Relaxed structures: In0.1875Ga0.8125As/GaAs0.125P0.875 on GaAs(001)

Each layer is strained to the substrate's lattice, and an alloy is one quasirandom cell.

A superlattice of the two layers (As28Ga44In4P20), relaxed in r2SCAN:
96
Lattice="7.9917 0 0 0 7.9917 0 0 0 33.3076" pbc="T T T"
Ga 3.996 7.941 0.738
In 0 7.99 0.749
Ga 4.007 4.044 0.756
Ga 7.979 4.001 0.752
As 2.013 4.008 2.169
As 5.977 4.007 2.191
As 2.107 7.982 2.25
As 5.885 7.982 2.252
Ga 2.056 2.017 3.608
Ga 5.935 2.012 3.618
Ga 2.044 5.977 3.632
Ga 5.947 5.983 3.64
As 0.002 1.998 4.915
As 0.001 5.995 4.943
As 3.994 2.009 5.125
As 3.994 5.983 5.132
In 0.001 0.009 6.558
Ga 3.995 0.002 6.563
In 0 3.988 6.558
Ga 3.995 3.995 6.557
As 2.091 0.002 8.09
As 5.9 0.002 8.091
As 2.105 3.994 8.07
As 5.886 3.994 8.07
Ga 2.055 2.01 9.487
Ga 5.936 2.011 9.49
Ga 2.054 5.982 9.485
Ga 5.937 5.981 9.487
As 0.002 2.082 10.813
As 0.002 5.91 10.812
As 3.994 1.994 10.98
As 3.994 5.998 10.979
In 0.001 0 12.349
Ga 0.006 3.995 12.321
Ga 3.996 0.001 12.403
Ga 3.99 3.995 12.384
As 1.986 3.994 13.791
As 6.007 3.994 13.764
As 2.077 0.001 13.89
As 5.915 0.002 13.887
Ga 5.985 2.035 15.236
Ga 2.013 5.971 15.25
Ga 5.981 5.957 15.227
Ga 2.008 2.02 15.258
As 7.982 2.012 16.649
As 7.982 5.979 16.627
As 4.007 2.031 16.672
As 4.008 5.96 16.67
Ga 4.047 0 18.042
Ga 7.944 7.98 18.027
Ga 4 3.996 18.122
Ga 7.988 4.008 18.076
P 1.983 4.004 19.411
P 6.01 4.004 19.415
As 1.991 7.985 19.389
P 6.005 7.983 19.4
Ga 1.949 2.039 20.741
Ga 6.044 1.998 20.708
Ga 6.001 5.993 20.747
Ga 1.992 5.954 20.772
As 4.003 2.002 22.071
P 7.986 2.003 22.084
P 4.001 5.986 22.073
P 7.988 5.989 22.082
Ga 4.002 4.038 23.431
Ga 7.986 3.999 23.406
Ga 3.995 7.946 23.422
Ga 0.001 7.988 23.396
P 1.993 4.003 24.729
P 5.998 4.002 24.727
P 1.992 7.983 24.723
P 6 7.984 24.721
Ga 1.998 1.994 26.036
Ga 5.994 2 26.026
Ga 1.991 5.997 26.049
Ga 6 5.99 26.036
P 4.003 1.995 27.346
P 4.003 5.997 27.348
P 7.985 2 27.35
P 7.984 5.99 27.353
Ga 4.04 0.001 28.668
Ga 3.999 3.995 28.656
Ga 7.989 4.001 28.672
Ga 7.948 7.985 28.652
P 2.007 4.002 29.974
P 5.984 4.003 29.974
As 1.987 7.987 30.022
P 6.004 7.986 30.019
Ga 6.024 2.023 31.297
Ga 1.964 2.066 31.337
Ga 5.986 5.97 31.332
Ga 2.005 5.928 31.366
P 7.98 2.102 32.643
P 7.983 5.892 32.64
As 4.003 2.007 32.698
P 4.004 5.981 32.688
